Relaxed surfaces of BaNiO3 (P63/mmc)

Miller indices refer to the conventional cell with roughly a = 5.6 Å, c = 4.8 Å. A slab's termination, or an adsorbate's site, needn't be the most stable one. Unless it was free, the lattice is the bulk crystal's, which may come from another functional.

A (10-10) slab (4 Ba, 4 Ni and 12 O atoms), relaxed in r2SCAN:
20
Lattice="4.7793 0 0 0 5.6497 0 0 0 23.9546" pbc="T T F"
Ba 3.584 0 8.107
O 3.584 2.825 8.09
O 1.195 1.557 8.81
O 1.195 4.093 8.81
Ni 0.007 2.825 9.493
Ni 2.383 2.825 9.493
O 3.584 1.572 10.22
O 3.584 4.078 10.22
O 1.195 2.825 10.959
Ba 1.195 0 11.222
Ba 3.584 2.825 12.733
O 3.584 0 12.996
O 1.195 1.253 13.734
O 1.195 4.396 13.734
Ni 2.397 0 14.461
Ni 4.772 0 14.461
O 3.584 1.268 15.144
O 3.584 4.382 15.144
Ba 1.195 2.825 15.848
O 1.195 0 15.865

A (10-10) slab with H2O added as an adsorbate (8 Ba, 2 H, 8 Ni and 25 O atoms), relaxed in r2SCAN with the first 20 atoms held:
43
Lattice="4.7793 5.6497 0 -4.7793 5.6497 0 0 0 23.9546" pbc="T T F"
O -1.195 2.825 6.84
O -1.195 8.474 6.84
Ba -1.195 5.65 6.857
Ba 3.584 5.65 6.857
O 1.195 1.557 7.56
O 1.195 4.093 7.56
O 1.195 7.206 7.56
O 1.195 9.743 7.56
Ni 0.007 2.825 8.243
Ni 2.383 2.825 8.243
Ni 0.007 8.474 8.243
Ni 2.383 8.474 8.243
O -1.195 1.572 8.97
O -1.195 4.078 8.97
O -1.195 7.221 8.97
O -1.195 9.728 8.97
O 1.195 2.825 9.709
O 1.195 8.474 9.709
Ba -3.584 5.65 9.972
Ba 1.195 5.65 9.972
Ba -1.194 2.815 11.492
Ba -1.194 8.478 11.485
O -1.197 5.635 11.737
O 3.583 5.654 11.748
O -3.588 4.396 12.487
O 1.194 4.395 12.486
O -3.58 6.902 12.491
O 1.186 6.902 12.49
Ni -2.39 5.634 13.199
Ni -0.004 5.634 13.199
Ni 2.395 5.652 13.213
Ni 4.77 5.652 13.213
O -1.197 4.373 13.893
O 3.582 4.384 13.884
O -1.197 6.902 13.872
O 3.582 6.915 13.897
O -3.578 5.646 14.613
O 1.185 5.646 14.613
Ba 1.198 2.845 14.66
Ba 1.196 8.494 14.66
H -1.194 7.084 15.343
O -1.191 7.562 16.266
H -1.188 6.853 16.913

A (10-10) slab with NH3 added as an adsorbate (8 Ba, 3 H, 1 N, 8 Ni and 24 O atoms), relaxed in r2SCAN with the first 20 atoms held:
44
Lattice="4.7793 5.6497 0 -4.7793 5.6497 0 0 0 23.9546" pbc="T T F"
O -1.195 2.825 6.84
O -1.195 8.474 6.84
Ba -1.195 5.65 6.857
Ba 3.584 5.65 6.857
O 1.195 1.557 7.56
O 1.195 4.093 7.56
O 1.195 7.206 7.56
O 1.195 9.743 7.56
Ni 0.007 2.825 8.243
Ni 2.383 2.825 8.243
Ni 0.007 8.474 8.243
Ni 2.383 8.474 8.243
O -1.195 1.572 8.97
O -1.195 4.078 8.97
O -1.195 7.221 8.97
O -1.195 9.728 8.97
O 1.195 2.825 9.709
O 1.195 8.474 9.709
Ba -3.584 5.65 9.972
Ba 1.195 5.65 9.972
Ba -1.218 2.827 11.488
Ba -1.176 8.473 11.488
O -1.226 5.645 11.747
O 3.558 5.652 11.746
O -3.618 4.393 12.495
O 1.167 4.399 12.48
O -3.615 6.898 12.48
O 1.162 6.902 12.481
Ni -2.411 5.648 13.211
Ni -0.036 5.65 13.21
Ni 2.365 5.656 13.205
Ni 4.744 5.653 13.21
O -1.222 4.383 13.896
O 3.544 4.393 13.897
O -1.226 6.917 13.888
O 3.558 6.919 13.897
Ba 1.187 2.824 14.585
O 1.17 5.647 14.614
O -3.61 5.661 14.617
Ba 1.197 8.457 14.659
H 3.852 4.607 15.873
N -0.385 9.985 16.704
H 0.302 10.729 16.786
H -0.988 10.04 17.517

A (10-10) slab (8 Ba, 8 Ni and 24 O atoms), relaxed in HSE06+D4 with the first 20 atoms held:
40
Lattice="4.7793 5.6497 0 -4.7793 5.6497 0 0 0 23.9546" pbc="T T F"
O -1.195 2.825 6.84
O -1.195 8.474 6.84
Ba -1.195 5.65 6.857
Ba 3.584 5.65 6.857
O 1.195 1.557 7.56
O 1.195 4.093 7.56
O 1.195 7.206 7.56
O 1.195 9.743 7.56
Ni 0.007 2.825 8.243
Ni 2.383 2.825 8.243
Ni 0.007 8.474 8.243
Ni 2.383 8.474 8.243
O -1.195 1.572 8.97
O -1.195 4.078 8.97
O -1.195 7.221 8.97
O -1.195 9.728 8.97
O 1.195 2.825 9.709
O 1.195 8.474 9.709
Ba -3.584 5.65 9.972
Ba 1.195 5.65 9.972
Ba -1.195 2.825 11.446
Ba -1.195 8.474 11.446
O -1.195 5.65 11.715
O 3.584 5.65 11.715
O -3.584 4.411 12.449
O 1.195 4.411 12.449
O -3.584 6.889 12.449
O 1.195 6.889 12.449
Ni -2.382 5.65 13.163
Ni -0.008 5.65 13.163
Ni 2.397 5.65 13.163
Ni 4.772 5.65 13.163
O -1.195 4.397 13.833
O 3.584 4.397 13.833
O -1.195 6.903 13.833
O 3.584 6.903 13.833
Ba 1.195 2.825 14.525
Ba 1.195 8.474 14.525
O -3.584 5.65 14.551
O 1.195 5.65 14.551

A (10-10) slab with H2O added as an adsorbate (8 Ba, 2 H, 8 Ni and 25 O atoms), relaxed in HSE06+D4 with the first 20 atoms held:
43
Lattice="4.7793 5.6497 0 -4.7793 5.6497 0 0 0 23.9546" pbc="T T F"
O -1.195 2.825 6.84
O -1.195 8.474 6.84
Ba -1.195 5.65 6.857
Ba 3.584 5.65 6.857
O 1.195 1.557 7.56
O 1.195 4.093 7.56
O 1.195 7.206 7.56
O 1.195 9.743 7.56
Ni 0.007 2.825 8.243
Ni 2.383 2.825 8.243
Ni 0.007 8.474 8.243
Ni 2.383 8.474 8.243
O -1.195 1.572 8.97
O -1.195 4.078 8.97
O -1.195 7.221 8.97
O -1.195 9.728 8.97
O 1.195 2.825 9.709
O 1.195 8.474 9.709
Ba -3.584 5.65 9.972
Ba 1.195 5.65 9.972
Ba -1.195 2.816 11.456
Ba -1.195 8.477 11.451
O -1.2 5.635 11.709
O 3.579 5.657 11.719
O -3.59 4.41 12.451
O 1.19 4.41 12.451
O -3.582 6.887 12.459
O 1.182 6.888 12.459
Ni -2.393 5.633 13.154
Ni -0.007 5.633 13.154
Ni 2.393 5.651 13.165
Ni 4.766 5.651 13.166
O -1.2 4.383 13.834
O 3.579 4.397 13.821
O -1.2 6.885 13.817
O 3.579 6.9 13.839
Ba 1.187 2.849 14.589
O -3.583 5.642 14.551
O 1.183 5.642 14.551
Ba 1.199 8.498 14.589
H -1.197 7.098 15.283
O -1.195 7.583 16.193
H -1.193 6.886 16.849

A (10-10) slab with NH3 added as an adsorbate (8 Ba, 3 H, 1 N, 8 Ni and 24 O atoms), relaxed in HSE06+D4 with the first 20 atoms held:
44
Lattice="4.7793 5.6497 0 -4.7793 5.6497 0 0 0 23.9546" pbc="T T F"
O -1.195 2.825 6.84
O -1.195 8.474 6.84
Ba -1.195 5.65 6.857
Ba 3.584 5.65 6.857
O 1.195 1.557 7.56
O 1.195 4.093 7.56
O 1.195 7.206 7.56
O 1.195 9.743 7.56
Ni 0.007 2.825 8.243
Ni 2.383 2.825 8.243
Ni 0.007 8.474 8.243
Ni 2.383 8.474 8.243
O -1.195 1.572 8.97
O -1.195 4.078 8.97
O -1.195 7.221 8.97
O -1.195 9.728 8.97
O 1.195 2.825 9.709
O 1.195 8.474 9.709
Ba -3.584 5.65 9.972
Ba 1.195 5.65 9.972
Ba -1.206 2.828 11.448
Ba -1.155 8.476 11.454
O -1.27 5.645 11.721
O 3.514 5.651 11.722
O -3.663 6.885 12.445
O 1.115 6.89 12.448
O -3.667 4.409 12.467
O 1.122 4.417 12.452
Ni -2.456 5.651 13.165
Ni -0.082 5.654 13.168
Ni 2.32 5.659 13.161
Ni 4.699 5.656 13.168
O -1.27 4.402 13.842
O 3.495 4.414 13.847
O -1.274 6.907 13.827
O 3.511 6.91 13.839
Ba 1.201 2.823 14.512
O -3.651 5.674 14.557
O 1.126 5.653 14.555
Ba 1.235 8.454 14.59
H -0.934 10.185 15.795
N -0.369 9.922 16.611
H 0.287 10.69 16.703
H -0.956 9.916 17.434
